Relaxed point defects in Ag2In2SF6 (Fd-3m)

Each is one defect in a periodic cell, named by the atoms that it adds and removes. Nearby atoms may have rearranged, and its site needn't be the most stable one. Unless it was free, the lattice is the bulk crystal's, which may come from another functional.

F in place of one S atom (Ag16F49In16S7, charge +1), relaxed in r2SCAN:
88
Lattice="0 0 11.2476 0 -11.2476 0 11.2476 0 0" pbc="T T T"
Ag 0.005 -11.239 0.005
In 5.607 -11.244 0.004
In 8.449 -8.446 0.001
In 0.01 -5.643 0.002
Ag 5.626 -5.621 0
In 2.8 -2.799 0.002
Ag 8.44 -2.81 0
F 9.901 -7.091 0.66
F 4.152 -1.347 0.664
F 1.405 -9.844 1.399
F 4.875 -9.843 1.401
F 9.181 -9.839 1.406
F 7.029 -7.84 1.398
F 1.405 -6.375 1.402
F 3.411 -4.218 1.402
S 7.035 -4.218 1.4
F 10.65 -4.226 1.403
F 1.402 -2.068 1.399
F 7.025 -0.599 1.405
F 4.155 -7.088 2.142
F 9.896 -1.35 2.145
In 8.446 -11.24 2.802
In 5.609 -8.442 2.798
Ag 11.244 -8.437 2.806
In 2.8 -5.638 2.8
Ag 8.433 -5.621 2.81
In 0.006 -2.8 2.798
Ag 5.629 -2.819 2.809
Ag 2.822 -0.01 2.816
F 7.026 -9.842 3.405
F 1.407 -4.215 3.402
F 0.681 -1.347 4.148
F 9.898 -10.583 4.157
F 4.16 -9.103 4.154
F 2.131 -7.088 4.155
F 6.228 -7.038 4.201
S 9.839 -7.028 4.214
F 4.203 -5.026 4.205
F 9.854 -3.413 4.206
S 4.227 -1.414 4.227
F 7.83 -1.397 4.207
F 1.406 -9.843 4.862
F 7.026 -4.216 4.991
In 0.012 -11.242 5.6
Ag 5.63 -11.245 5.628
In 2.801 -8.445 5.601
Ag 8.434 -8.432 5.624
In 5.621 -5.625 5.621
Ag 11.242 -5.621 5.624
Ag 2.809 -2.818 5.626
In 8.437 -2.813 5.623
F 4.205 -7.044 6.217
F 9.861 -1.401 6.217
F 3.411 -9.844 7.021
S 7.037 -9.841 7.029
F 10.656 -9.844 7.022
F 1.406 -7.842 7.022
F 7.03 -6.257 7.025
S 1.401 -4.22 7.027
F 4.981 -4.222 7.03
F 9.08 -4.218 7.028
F 7.032 -2.181 7.031
F 1.411 -0.599 7.017
F 9.854 -7.041 7.833
F 4.207 -1.398 7.832
In 2.803 -11.242 8.442
Ag 8.442 -11.244 8.434
In 0.011 -8.445 8.443
Ag 5.627 -8.437 8.429
Ag 2.808 -5.622 8.43
In 8.437 -5.625 8.432
Ag 0 -2.811 8.433
In 5.622 -2.814 8.434
F 7.033 -4.217 9.066
F 1.408 -9.843 9.175
S 4.221 -7.025 9.835
F 7.83 -7.044 9.845
F 9.857 -5.025 9.845
S 9.848 -1.398 9.846
F 4.159 -10.585 9.892
F 9.906 -9.102 9.897
F 0.682 -7.09 9.893
F 4.21 -3.412 9.854
F 2.135 -1.354 9.888
F 6.23 -1.4 9.851
F 7.029 -9.846 10.648
F 1.406 -4.223 10.646
Ag 2.814 -8.434 11.241

F in place of one In atom (Ag16F49In15S8, charge -2), relaxed in r2SCAN:
88
Lattice="0 0 11.2476 0 -11.2476 0 11.2476 0 0" pbc="T T T"
F 9.88 -7.082 0.642
F 4.16 -1.357 0.638
F 6.974 -7.829 1.312
F 3.401 -4.262 1.33
S 1.389 -9.856 1.371
F 5.037 -9.874 1.369
F 8.97 -9.859 1.388
F 1.366 -6.206 1.389
S 6.983 -4.264 1.374
F 10.532 -4.214 1.376
F 1.372 -2.243 1.378
F 7.042 -0.705 1.354
F 4.14 -7.108 2.11
F 9.829 -1.416 2.122
Ag 11.227 -8.457 2.788
In 5.609 -8.435 2.815
In 2.819 -5.635 2.828
In 11.201 -2.831 2.821
In 8.403 -0.053 2.817
Ag 2.78 -0.018 2.797
Ag 8.268 -5.661 2.922
Ag 5.597 -2.985 2.94
F 6.969 -9.945 3.416
F 1.322 -4.254 3.417
F 4.122 -9.156 4.115
F 6.486 -7.199 4.098
F 2.103 -7.13 4.119
F 4.058 -4.803 4.135
F 9.859 -10.607 4.17
S 9.822 -7.063 4.196
F 0.648 -1.372 4.172
S 4.183 -1.43 4.189
F 9.895 -3.383 4.305
F 7.874 -1.378 4.296
F 7.254 -4.071 4.461
F 1.361 -9.866 5.024
In 2.822 -8.433 5.601
Ag 8.265 -8.345 5.594
Ag 11.208 -5.661 5.588
Ag 2.913 -2.981 5.59
Ag 5.583 -0.046 5.583
In 11.192 -0.044 5.635
In 8.301 -2.952 5.742
F 9.79 -1.446 6.262
F 4.093 -7.169 6.449
F 3.397 -9.941 6.965
S 6.97 -9.893 6.98
F 10.532 -9.862 7.028
F 1.322 -7.837 6.972
S 1.361 -4.275 6.982
F 6.987 -4.246 7.024
F 1.366 -0.696 7.032
F 9.436 -4.157 7.082
F 7.093 -1.816 7.086
F 7.288 -6.817 7.207
F 4.409 -3.984 7.244
F 9.929 -6.906 7.874
F 4.317 -1.344 7.886
Ag 5.599 -8.32 8.264
Ag 2.93 -5.66 8.264
In 8.311 -5.499 8.306
In 5.742 -2.941 8.313
In 11.211 -8.417 8.41
Ag 0.004 -2.83 8.414
In 2.817 -0.041 8.413
Ag 8.429 -0.003 8.393
F 1.377 -9.861 8.989
F 7.097 -4.155 9.443
F 9.824 -9.103 9.816
S 4.208 -7.047 9.819
F 9.796 -4.958 9.811
F 2.123 -1.421 9.826
F 6.291 -1.449 9.798
S 9.838 -1.406 9.833
F 4.155 -10.599 9.882
F 0.664 -7.074 9.879
F 7.891 -6.931 9.886
F 4.314 -3.376 9.905
F 7.045 -9.88 10.539
F 1.374 -4.211 10.555
Ag 2.792 -8.43 11.222
In 8.409 -8.424 11.202
Ag 5.599 -5.655 11.215
In 11.2 -5.61 11.2
In 2.821 -2.828 11.211
Ag 8.429 -2.849 11.244
In 5.638 -0.046 11.189
Ag 11.231 -0.004 11.228

F in place of one In atom (Ag16F49In15S8, charge -3, atomic moments summing to 0.8 μB), relaxed in r2SCAN:
88
Lattice="0 0 11.2476 0 -11.2476 0 11.2476 0 0" pbc="T T T"
F 9.89 -7.08 0.641
F 4.163 -1.353 0.634
F 6.966 -7.832 1.325
F 3.416 -4.275 1.331
S 6.99 -4.254 1.34
S 1.381 -9.864 1.385
F 5.069 -9.875 1.381
F 8.99 -9.844 1.393
F 1.372 -6.175 1.389
F 10.554 -4.193 1.37
F 1.397 -2.253 1.391
F 7.063 -0.679 1.354
F 4.124 -7.125 2.105
F 9.86 -1.39 2.151
Ag 11.229 -8.46 2.793
In 5.605 -8.424 2.833
In 2.83 -5.639 2.838
In 11.217 -2.83 2.828
Ag 2.781 -0.018 2.793
In 8.415 -0.035 2.823
Ag 8.277 -5.654 2.886
Ag 5.595 -2.962 2.893
F 6.978 -9.929 3.416
F 1.327 -4.263 3.422
F 4.1 -9.163 4.1
F 6.429 -7.183 4.131
F 2.09 -7.147 4.104
F 4.084 -4.847 4.143
F 9.874 -10.602 4.176
S 9.809 -7.068 4.176
F 0.646 -1.368 4.18
S 4.173 -1.434 4.176
F 9.897 -3.371 4.302
F 7.877 -1.356 4.299
F 7.222 -4.055 4.436
F 1.363 -9.869 5.063
In 2.826 -8.426 5.606
Ag 8.262 -8.352 5.585
Ag 11.199 -5.669 5.579
Ag 2.903 -2.984 5.589
Ag 5.577 -0.049 5.578
In 8.285 -2.961 5.717
In 11.189 -0.049 5.651
F 9.786 -1.455 6.238
F 4.112 -7.137 6.369
F 3.394 -9.933 6.977
S 6.973 -9.904 6.984
F 10.542 -9.87 7.05
F 1.323 -7.852 6.98
S 1.348 -4.278 6.985
F 6.982 -4.26 6.995
F 9.418 -4.159 7.072
F 7.088 -1.829 7.077
F 1.363 -0.687 7.052
F 7.277 -6.822 7.199
F 4.417 -3.995 7.22
F 9.93 -6.913 7.886
F 4.32 -1.336 7.883
Ag 5.587 -8.349 8.282
Ag 2.902 -5.665 8.282
In 8.304 -5.509 8.294
In 5.734 -2.949 8.293
In 11.213 -8.419 8.422
Ag 11.244 -2.832 8.413
In 2.822 -0.039 8.421
Ag 8.423 -0.003 8.407
F 1.377 -9.868 9.01
F 7.104 -4.146 9.417
F 9.825 -9.092 9.835
S 4.179 -7.072 9.82
F 9.803 -4.986 9.798
F 2.142 -1.427 9.835
F 6.261 -1.442 9.788
S 9.847 -1.398 9.831
F 4.146 -10.61 9.901
F 0.65 -7.089 9.9
F 7.889 -6.918 9.901
F 4.328 -3.366 9.905
F 7.051 -9.872 10.561
F 1.374 -4.198 10.564
Ag 2.786 -8.453 11.239
In 8.406 -8.406 11.213
Ag 5.589 -5.662 11.195
In 11.201 -5.6 11.2
In 2.84 -2.84 11.216
Ag 8.432 -2.826 11.234
In 5.648 -0.045 11.192
Ag 11.235 -0.006 11.232

S in place of one F atom (Ag16F47In16S9, charge -1), loosely relaxed in r2SCAN:
88
Lattice="0 0 11.2476 0 -11.2476 0 11.2476 0 0" pbc="T T T"
Ag 2.695 -8.452 0.013
In 0.029 -5.641 0.016
F 4.37 -1.622 0.496
F 9.854 -7.018 0.619
S 4.47 -9.85 1.393
S 1.106 -9.84 1.41
F 9.024 -9.841 1.402
F 7.166 -7.696 1.447
F 1.43 -6.252 1.431
F 3.402 -4.225 1.407
S 6.99 -4.217 1.403
F 10.651 -4.213 1.405
F 1.442 -2.185 1.385
F 7.17 -0.745 1.361
F 9.855 -1.416 2.192
F 4.353 -6.83 2.311
Ag 2.698 -11.235 2.794
In 5.708 -8.418 2.83
Ag 8.421 -5.575 2.818
In 0.033 -2.789 2.796
Ag 5.587 -2.797 2.82
In 8.442 -0.005 2.816
Ag 11.089 -8.391 2.855
In 2.818 -5.599 2.859
F 7.164 -9.801 3.55
F 1.388 -4.216 3.467
F 9.85 -10.624 4.23
F 2.151 -7.047 4.208
F 6.354 -7.005 4.233
F 9.879 -3.416 4.214
F 0.661 -1.403 4.219
S 4.158 -1.414 4.228
F 7.802 -1.416 4.225
S 9.783 -6.96 4.287
F 4.176 -4.943 4.312
F 4.358 -8.936 4.423
F 1.43 -9.815 4.998
F 7.06 -4.217 4.996
In 0.027 -11.23 5.605
In 5.65 -5.631 5.615
Ag 11.237 -5.602 5.644
Ag 2.81 -2.832 5.64
In 8.462 -2.811 5.619
Ag 5.588 -0.008 5.609
In 2.823 -8.394 5.655
Ag 8.419 -8.428 5.67
F 9.873 -1.401 6.228
F 4.178 -6.936 6.306
F 3.399 -9.846 7.03
S 6.99 -9.844 7.031
F 10.649 -9.843 7.034
F 1.387 -7.781 7.029
F 7.065 -6.249 7.025
S 1.402 -4.22 7.027
F 5.054 -4.226 7.023
F 9.099 -4.216 7.028
F 7.058 -2.19 7.023
F 1.384 -0.655 7.029
F 4.169 -1.511 7.75
F 9.879 -7.033 7.83
Ag 2.81 -5.607 8.415
In 8.464 -5.625 8.434
In 5.643 -2.817 8.429
Ag 11.246 -2.834 8.414
In 2.82 -0.05 8.408
Ag 8.426 -0.01 8.388
In 0.033 -8.451 8.457
Ag 5.586 -8.428 8.452
F 1.441 -9.862 9.065
F 7.062 -4.22 9.055
F 4.364 -10.755 9.628
F 4.176 -3.501 9.742
F 9.857 -9.054 9.832
F 0.663 -7.025 9.841
S 4.156 -7.02 9.833
F 7.803 -7.02 9.828
F 9.874 -5.017 9.846
S 9.792 -1.474 9.774
F 6.358 -1.437 9.803
F 2.156 -1.395 9.861
F 7.172 -9.886 10.501
F 1.388 -4.218 10.595
In 8.442 -8.428 11.239
Ag 5.588 -5.641 11.24
Ag 8.425 -2.859 11.237
In 2.827 -2.846 11.205
In 5.72 -0.03 11.216
Ag 11.094 -0.04 11.207

S in place of one Ag atom (Ag15F48In16S9, charge +1), loosely relaxed in r2SCAN:
88
Lattice="0 0 11.2476 0 -11.2476 0 11.2476 0 0" pbc="T T T"
In 8.42 -8.4 0.03
In 2.862 -2.837 0.003
Ag 8.583 -2.682 0.006
S 10.799 -0.015 0.506
F 9.902 -7.056 0.621
F 4.269 -1.416 0.608
S 1.308 -10.097 1.112
F 6.884 -7.729 1.296
S 7.107 -4.162 1.341
F 10.62 -4.177 1.334
F 4.936 -9.841 1.353
F 1.4 -6.313 1.383
F 3.491 -4.288 1.366
F 7.074 -0.603 1.357
F 1.503 -2.289 1.484
F 8.8 -9.563 1.722
F 4.133 -7.079 2.135
F 9.499 -1.679 2.438
Ag 0.006 -8.561 2.66
Ag 2.782 -0.118 2.685
In 5.592 -8.43 2.772
In 2.789 -5.628 2.805
Ag 8.465 -5.625 2.772
Ag 5.667 -2.814 2.798
In 11.212 -2.814 2.8
In 8.34 -11.239 2.896
F 1.346 -4.266 3.423
F 6.837 -9.922 3.519
F 4.156 -9.094 4.145
S 9.888 -7.095 4.129
F 0.64 -1.358 4.131
F 9.884 -10.634 4.158
F 2.128 -7.081 4.161
F 6.255 -7.026 4.17
F 4.218 -5.012 4.194
S 4.217 -1.41 4.193
F 9.946 -3.503 4.333
F 7.717 -1.312 4.398
F 1.403 -9.842 4.899
F 7.073 -4.216 4.991
In 2.812 -8.444 5.595
Ag 8.452 -8.447 5.584
Ag 0.002 -5.662 5.589
In 5.645 -5.621 5.596
Ag 2.813 -2.828 5.599
In 8.477 -2.81 5.632
In 0.021 -0.001 5.594
Ag 5.605 -0.003 5.658
F 4.235 -7.043 6.2
F 9.895 -1.406 6.294
F 3.416 -9.851 7.015
S 7.077 -9.856 7.048
F 10.623 -9.842 6.996
F 1.41 -7.827 7.006
F 7.052 -6.233 7.017
S 1.394 -4.223 7.014
F 5.038 -4.202 7.009
F 1.409 -0.641 7.016
F 9.125 -4.164 7.089
F 7.111 -2.152 7.077
F 9.862 -6.988 7.779
F 4.224 -1.398 7.828
Ag 5.649 -8.428 8.422
In 11.235 -8.424 8.406
Ag 2.83 -5.621 8.403
In 8.446 -5.607 8.437
In 5.659 -2.794 8.421
In 2.8 -0.001 8.438
Ag 8.578 -11.145 8.498
Ag 0.154 -2.744 8.51
F 1.339 -9.884 9.06
F 7.086 -4.165 9.095
F 4.213 -10.601 9.836
F 9.776 -8.973 9.792
F 0.662 -7.043 9.828
S 4.22 -7.029 9.829
F 9.866 -4.94 9.834
F 4.259 -3.435 9.826
F 6.354 -1.386 9.823
F 7.8 -6.971 9.875
F 2.198 -1.379 9.898
S 10.146 -1.168 9.966
F 7.101 -9.869 10.605
F 1.423 -4.204 10.594
Ag 2.735 -8.493 11.097
In 5.647 -11.236 11.213
In 0.023 -5.621 11.22
Ag 5.642 -5.592 11.23

Ag in place of one S atom (Ag17F48In16S7, charge +1), relaxed in r2SCAN:
88
Lattice="0 0 11.2476 0 -11.2476 0 11.2476 0 0" pbc="T T T"
In 8.448 -8.451 0.016
In 0.003 -5.646 0.016
In 2.792 -2.797 0.016
In 5.604 -0.001 0.015
F 9.9 -7.099 0.684
F 4.154 -1.355 0.683
Ag 1.383 -9.862 1.427
F 4.889 -9.854 1.418
F 9.171 -9.85 1.414
F 7.026 -7.848 1.413
F 1.396 -6.373 1.414
F 3.395 -4.223 1.412
S 7.022 -4.237 1.406
F 10.642 -4.226 1.416
F 1.397 -2.074 1.415
F 7.029 -0.606 1.412
F 4.157 -7.089 2.143
F 9.892 -1.357 2.141
In 8.446 -11.246 2.813
In 5.604 -8.449 2.812
In 2.793 -5.647 2.811
Ag 8.379 -5.586 2.847
Ag 5.666 -2.874 2.839
In 0.004 -2.802 2.813
Ag 11.093 -8.293 2.965
Ag 2.953 -0.143 2.97
F 7.029 -9.844 3.419
F 1.4 -4.223 3.416
F 9.898 -10.579 4.167
F 4.153 -9.12 4.166
F 2.113 -7.096 4.163
F 6.205 -7.048 4.218
F 4.192 -5.046 4.218
F 9.849 -3.403 4.218
F 0.687 -1.354 4.167
F 7.838 -1.403 4.215
S 9.695 -6.906 4.364
S 4.342 -1.552 4.352
F 1.4 -9.851 4.884
F 7.018 -4.224 5.011
In 2.793 -8.451 5.61
In 5.611 -5.631 5.635
In 8.429 -2.819 5.634
In 0.005 0.001 5.616
Ag 8.377 -8.423 5.684
Ag 11.21 -5.586 5.681
Ag 2.82 -2.866 5.67
Ag 5.654 -0.029 5.67
F 4.196 -7.053 6.218
F 9.851 -1.404 6.218
S 7.021 -9.861 7.039
F 3.393 -9.849 7.035
F 10.641 -9.847 7.034
F 1.393 -7.85 7.029
F 7.014 -6.261 7.044
S 1.405 -4.236 7.036
F 4.973 -4.232 7.044
F 9.056 -4.225 7.042
F 7.015 -2.201 7.038
F 1.403 -0.605 7.034
F 9.839 -7.05 7.859
F 4.188 -1.406 7.859
Ag 5.659 -8.427 8.398
Ag 2.82 -5.603 8.406
In 8.423 -5.63 8.447
Ag 11.22 -2.874 8.392
In 5.608 -2.821 8.444
Ag 8.391 -0.03 8.402
In 2.792 -11.244 8.463
In 0.002 -8.448 8.458
F 7.011 -4.229 9.073
F 1.39 -9.85 9.181
S 4.33 -6.926 9.727
S 9.708 -1.552 9.716
F 4.159 -10.58 9.902
F 9.897 -9.121 9.908
F 0.683 -7.084 9.897
F 7.833 -7.053 9.861
F 9.84 -5.047 9.866
F 4.19 -3.408 9.862
F 2.111 -1.352 9.908
F 6.205 -1.408 9.861
F 7.028 -9.852 10.662
F 1.394 -4.22 10.662
Ag 2.93 -8.307 11.132
Ag 11.082 -0.146 11.115
Ag 5.649 -5.602 11.238
Ag 8.389 -2.867 11.238

Ag in place of one In atom (Ag17F48In15S8, charge -2), loosely relaxed in r2SCAN:
88
Lattice="0 0 11.2476 0 -11.2476 0 11.2476 0 0" pbc="T T T"
Ag 2.817 -8.428 0.01
In 8.449 -8.447 0.002
In 0.001 -5.624 0.001
Ag 5.626 -5.623 0.001
Ag 0.001 0.001 0
In 5.625 0 0
F 9.887 -7.069 0.641
F 4.184 -1.37 0.637
F 6.99 -7.856 1.329
F 3.4 -4.256 1.332
F 4.989 -9.85 1.398
S 1.403 -9.845 1.397
F 9.106 -9.844 1.405
F 1.4 -6.252 1.397
S 7.036 -4.216 1.391
F 10.597 -4.184 1.368
F 1.403 -2.155 1.395
F 7.068 -0.638 1.367
F 4.163 -7.081 2.137
F 9.844 -1.399 2.153
Ag 2.816 -11.234 2.811
In 8.446 -11.244 2.804
Ag 0.017 -8.43 2.817
In 5.612 -8.434 2.811
In 2.811 -5.632 2.814
In 0.001 -2.798 2.798
Ag 8.375 -5.626 2.875
Ag 5.625 -2.876 2.876
F 6.99 -9.913 3.393
F 1.331 -4.253 3.389
F 6.455 -7.159 4.08
F 4.085 -4.794 4.088
F 9.881 -10.606 4.185
F 4.166 -9.109 4.167
F 2.136 -7.081 4.169
S 9.858 -7.034 4.217
F 0.65 -1.364 4.179
S 4.212 -1.388 4.213
F 9.92 -3.39 4.253
F 7.851 -1.332 4.253
F 7.16 -4.088 4.795
F 1.395 -9.85 4.994
In 2.81 -8.439 5.615
Ag 8.371 -8.374 5.624
Ag 0 -5.623 5.624
Ag 5.621 -5.628 5.629
Ag 2.872 -2.871 5.622
In 8.437 -2.815 5.629
In 0 -0.002 5.625
Ag 5.621 0 5.624
F 9.852 -1.402 6.25
F 4.085 -7.169 6.458
F 3.388 -9.92 6.995
S 7.033 -9.86 7.033
F 1.327 -7.855 6.988
S 1.39 -4.213 7.031
F 10.598 -9.881 7.066
F 9.111 -4.167 7.081
F 7.09 -2.137 7.082
F 1.363 -0.642 7.069
F 7.165 -6.457 7.164
F 4.793 -4.068 7.15
F 9.917 -6.99 7.854
F 4.259 -1.325 7.861
In -0.001 -8.443 8.444
Ag 5.623 -8.373 8.372
Ag 2.878 -5.619 8.37
In 8.436 -5.613 8.437
In 5.637 -2.807 8.432
Ag 11.231 -2.818 8.431
Ag 8.433 -0.012 8.432
In 2.797 -0.002 8.451
F 1.4 -9.843 9.096
F 7.078 -4.168 9.109
F 9.85 -9.093 9.848
F 2.143 -1.407 9.847
S 9.846 -1.399 9.848
F 4.177 -10.607 9.887
F 0.651 -7.06 9.877
S 4.216 -7.029 9.856
F 7.856 -6.995 9.917
F 9.848 -4.995 9.853
F 4.261 -3.395 9.912
F 6.261 -1.397 9.851
F 7.068 -9.881 10.609
F 1.366 -4.183 10.608
In 2.806 -2.807 11.245
Ag 8.432 -2.815 11.236

Ag in place of one In atom (Ag17F48In15S8, charge -1, atomic moments summing to 0.8 μB), loosely relaxed in r2SCAN:
88
Lattice="0 0 11.2476 0 -11.2476 0 11.2476 0 0" pbc="T T T"
Ag 2.818 -8.421 0.012
In 8.45 -8.45 0.001
In 0.001 -5.624 0.001
Ag 5.626 -5.624 0.001
Ag 0.001 0 0
F 9.878 -7.06 0.648
F 4.187 -1.372 0.643
F 7.003 -7.843 1.338
F 3.413 -4.249 1.345
S 1.404 -9.844 1.401
F 4.988 -9.848 1.4
F 9.107 -9.841 1.411
F 1.404 -6.248 1.399
S 7.024 -4.22 1.395
F 10.587 -4.193 1.377
F 1.411 -2.156 1.403
F 7.064 -0.645 1.367
F 4.169 -7.075 2.143
F 9.838 -1.408 2.151
Ag 2.817 -11.235 2.821
Ag 0.015 -8.428 2.822
In 5.618 -8.434 2.81
In 2.813 -5.628 2.819
In 0.001 -2.798 2.797
In 8.444 0 2.803
Ag 8.367 -5.622 2.879
Ag 5.625 -2.876 2.877
F 7.001 -9.904 3.407
F 1.342 -4.24 3.407
F 6.477 -7.158 4.081
F 4.077 -4.791 4.12
F 9.868 -10.6 4.196
F 4.172 -9.104 4.172
F 2.138 -7.075 4.175
S 9.855 -7.026 4.224
F 9.911 -3.408 4.242
F 0.66 -1.374 4.19
S 4.223 -1.393 4.22
F 7.841 -1.345 4.246
F 7.168 -4.118 4.794
F 1.402 -9.849 4.998
In 2.814 -8.434 5.62
Ag 8.364 -8.367 5.628
Ag 0 -5.622 5.624
Ag 5.624 -5.627 5.627
Ag 2.88 -2.878 5.621
In 8.438 -2.819 5.626
In 0 0 5.624
Ag 5.623 0 5.624
F 9.849 -1.402 6.248
F 4.082 -7.137 6.458
F 3.401 -9.907 7.004
S 7.022 -9.854 7.027
F 1.339 -7.837 6.999
S 1.393 -4.222 7.026
F 10.587 -9.869 7.053
F 7.17 -6.459 7.135
F 9.109 -4.174 7.077
F 4.77 -4.069 7.146
F 7.082 -2.14 7.074
F 1.373 -0.649 7.056
F 9.905 -7.001 7.838
F 4.245 -1.335 7.843
In -0.001 -8.442 8.443
Ag 5.623 -8.373 8.373
Ag 2.884 -5.625 8.368
In 8.432 -5.618 8.436
In 5.631 -2.806 8.43
Ag 11.233 -2.821 8.428
Ag 8.431 -0.011 8.424
In 2.795 0 8.451
F 1.405 -9.834 9.095
F 7.072 -4.171 9.104
F 9.844 -9.095 9.838
F 2.144 -1.414 9.841
F 6.261 -1.397 9.845
S 9.845 -1.4 9.845
F 4.176 -10.601 9.885
F 0.66 -7.051 9.868
S 4.226 -7.024 9.854
F 7.844 -7.004 9.907
F 9.841 -4.998 9.854
F 4.251 -3.408 9.902
F 7.066 -9.88 10.603
F 1.376 -4.193 10.601
In 2.808 -2.807 11.246
Ag 8.43 -2.822 11.235
In 5.623 0.001 11.246

In in place of one F atom (Ag16F47In17S8, charge +2), loosely relaxed in r2SCAN:
88
Lattice="0 0 11.2476 0 -11.2476 0 11.2476 0 0" pbc="T T T"
Ag 5.626 -5.624 0.018
In 2.841 -2.792 0.02
F 4.225 -1.324 0.622
F 9.965 -7.059 0.657
F 1.448 -6.285 1.342
S 1.284 -9.842 1.406
In 3.8 -9.849 1.398
F 9.146 -9.837 1.41
F 7.125 -7.771 1.374
F 3.472 -4.218 1.407
S 7.029 -4.217 1.402
F 10.602 -4.219 1.404
F 7.119 -0.652 1.441
F 1.45 -2.149 1.468
F 4.224 -7.102 2.182
F 9.958 -1.379 2.155
In 2.838 -5.646 2.794
Ag 8.432 -5.587 2.825
In 0.005 -2.867 2.834
Ag 5.63 -2.807 2.79
In 8.541 -0.012 2.827
In 5.821 -8.374 2.87
Ag 11.214 -8.354 2.895
Ag 2.507 -0.236 3.051
F 1.428 -4.254 3.428
F 7.12 -9.875 3.472
F 4.224 -9.062 4.141
F 2.174 -7.106 4.143
F 9.958 -10.59 4.195
F 4.235 -5.017 4.196
F 9.841 -3.441 4.229
F 0.667 -1.396 4.206
S 4.24 -1.414 4.226
F 7.847 -1.399 4.208
F 6.356 -6.985 4.261
S 9.801 -6.972 4.275
F 1.445 -9.906 4.963
F 6.986 -4.188 4.984
Ag 5.626 -11.227 5.622
In 2.839 -8.458 5.602
Ag 0.012 -5.601 5.646
In 5.616 -5.608 5.641
Ag 2.843 -2.827 5.632
In 8.42 -2.819 5.626
Ag 8.432 -8.423 5.66
In 0.004 -0.028 5.68
F 4.237 -7.057 6.23
F 9.845 -1.429 6.252
F 3.473 -9.846 7.028
S 7.029 -9.845 7.03
F 10.601 -9.848 7.033
F 1.426 -7.822 6.99
S 1.436 -4.217 7.029
F 4.904 -4.229 7.023
F 9.056 -4.22 7.026
F 6.981 -2.184 6.99
F 6.992 -6.262 7.056
F 1.425 -0.62 7.07
F 9.84 -7.02 7.804
F 4.235 -1.385 7.827
Ag 5.631 -8.455 8.439
In 0.005 -8.415 8.381
Ag 2.842 -5.615 8.42
In 8.423 -5.62 8.428
Ag 0.013 -2.832 8.415
In 5.606 -2.846 8.402
Ag 8.437 -0.009 8.401
In 2.839 -11.23 8.456
F 1.452 -9.779 9.098
F 6.988 -4.253 9.062
F 0.666 -7.041 9.849
S 4.24 -7.019 9.831
F 7.851 -7.036 9.849
F 9.845 -4.992 9.822
F 6.363 -1.467 9.776
S 9.803 -1.459 9.788
F 4.225 -10.626 9.923
F 9.959 -9.096 9.869
F 4.241 -3.42 9.868
F 2.175 -1.345 9.904
F 7.107 -9.797 10.598
F 1.423 -4.175 10.629
Ag 2.508 -8.195 11.01
In 8.542 -8.421 11.235
In 0.005 -5.569 11.221
Ag 8.438 -2.846 11.238
In 5.835 -0.081 11.167
Ag 11.219 -0.081 11.166

In in place of one F atom (Ag16F47In17S8, charge +1, atomic moments summing to 0.8 μB), loosely relaxed in r2SCAN:
88
Lattice="0 0 11.2476 0 -11.2476 0 11.2476 0 0" pbc="T T T"
In 8.512 -8.44 0.011
Ag 5.636 -5.626 0.029
F 4.241 -1.525 0.582
F 9.955 -7.081 0.669
In 3.954 -9.862 1.387
S 1.368 -9.846 1.402
F 9.207 -9.838 1.407
F 7.18 -7.746 1.426
F 1.425 -6.277 1.373
F 3.4 -4.221 1.403
S 7.054 -4.219 1.404
F 10.608 -4.218 1.407
F 1.425 -2.158 1.436
F 7.189 -0.696 1.391
F 9.948 -1.353 2.149
F 4.243 -6.904 2.226
In 8.511 -11.234 2.807
In 2.794 -5.596 2.843
Ag 8.451 -5.599 2.825
Ag 5.636 -2.81 2.78
In 11.237 -2.828 2.816
Ag 0.013 -8.369 2.88
In 5.745 -8.377 2.868
Ag 2.587 -0.194 3.013
F 7.176 -9.822 3.5
F 1.38 -4.216 3.474
F 9.95 -10.578 4.17
F 2.14 -7.052 4.198
F 9.846 -3.422 4.23
F 0.691 -1.364 4.177
S 4.256 -1.421 4.234
F 7.863 -1.387 4.209
F 4.246 -9.022 4.344
F 6.36 -6.977 4.265
S 9.835 -6.988 4.259
F 4.187 -4.951 4.262
F 1.427 -9.875 4.971
F 6.99 -4.191 4.991
Ag 5.636 -11.218 5.623
Ag 8.451 -8.421 5.648
Ag 0.001 -5.6 5.647
In 5.605 -5.61 5.636
Ag 2.836 -2.824 5.629
In 8.416 -2.813 5.622
In 11.239 -0.006 5.643
In 2.798 -8.407 5.652
F 9.85 -1.423 6.233
F 4.193 -6.989 6.297
F 3.402 -9.842 7.033
S 7.055 -9.843 7.029
F 10.608 -9.844 7.032
F 1.378 -7.776 7.028
S 1.424 -4.22 7.028
F 4.906 -4.228 7.022
F 9.044 -4.216 7.029
F 6.983 -2.188 6.995
F 1.38 -0.665 7.031
F 6.996 -6.254 7.05
F 9.843 -7.022 7.824
F 4.185 -1.452 7.761
Ag 5.637 -8.467 8.438
In 11.238 -8.431 8.419
Ag 2.836 -5.618 8.423
In 8.417 -5.624 8.433
Ag 0 -2.838 8.409
In 5.593 -2.842 8.404
In 2.795 -0.031 8.41
Ag 8.453 -0.013 8.408
F 1.426 -9.81 9.09
F 6.989 -4.247 9.056
F 4.238 -10.67 9.727
S 4.255 -7.014 9.826
F 9.847 -5.011 9.826
F 4.19 -3.487 9.798
F 6.367 -1.475 9.767
S 9.833 -1.451 9.796
F 9.952 -9.1 9.897
F 0.693 -7.066 9.879
F 7.863 -7.036 9.859
F 2.137 -1.394 9.856
F 7.184 -9.852 10.553
F 1.377 -4.213 10.582
Ag 2.586 -8.234 11.054
In 11.238 -5.603 11.241
In 2.796 -2.839 11.217
Ag 8.453 -2.84 11.233
Ag 0.007 -0.07 11.178
In 5.776 -0.08 11.169
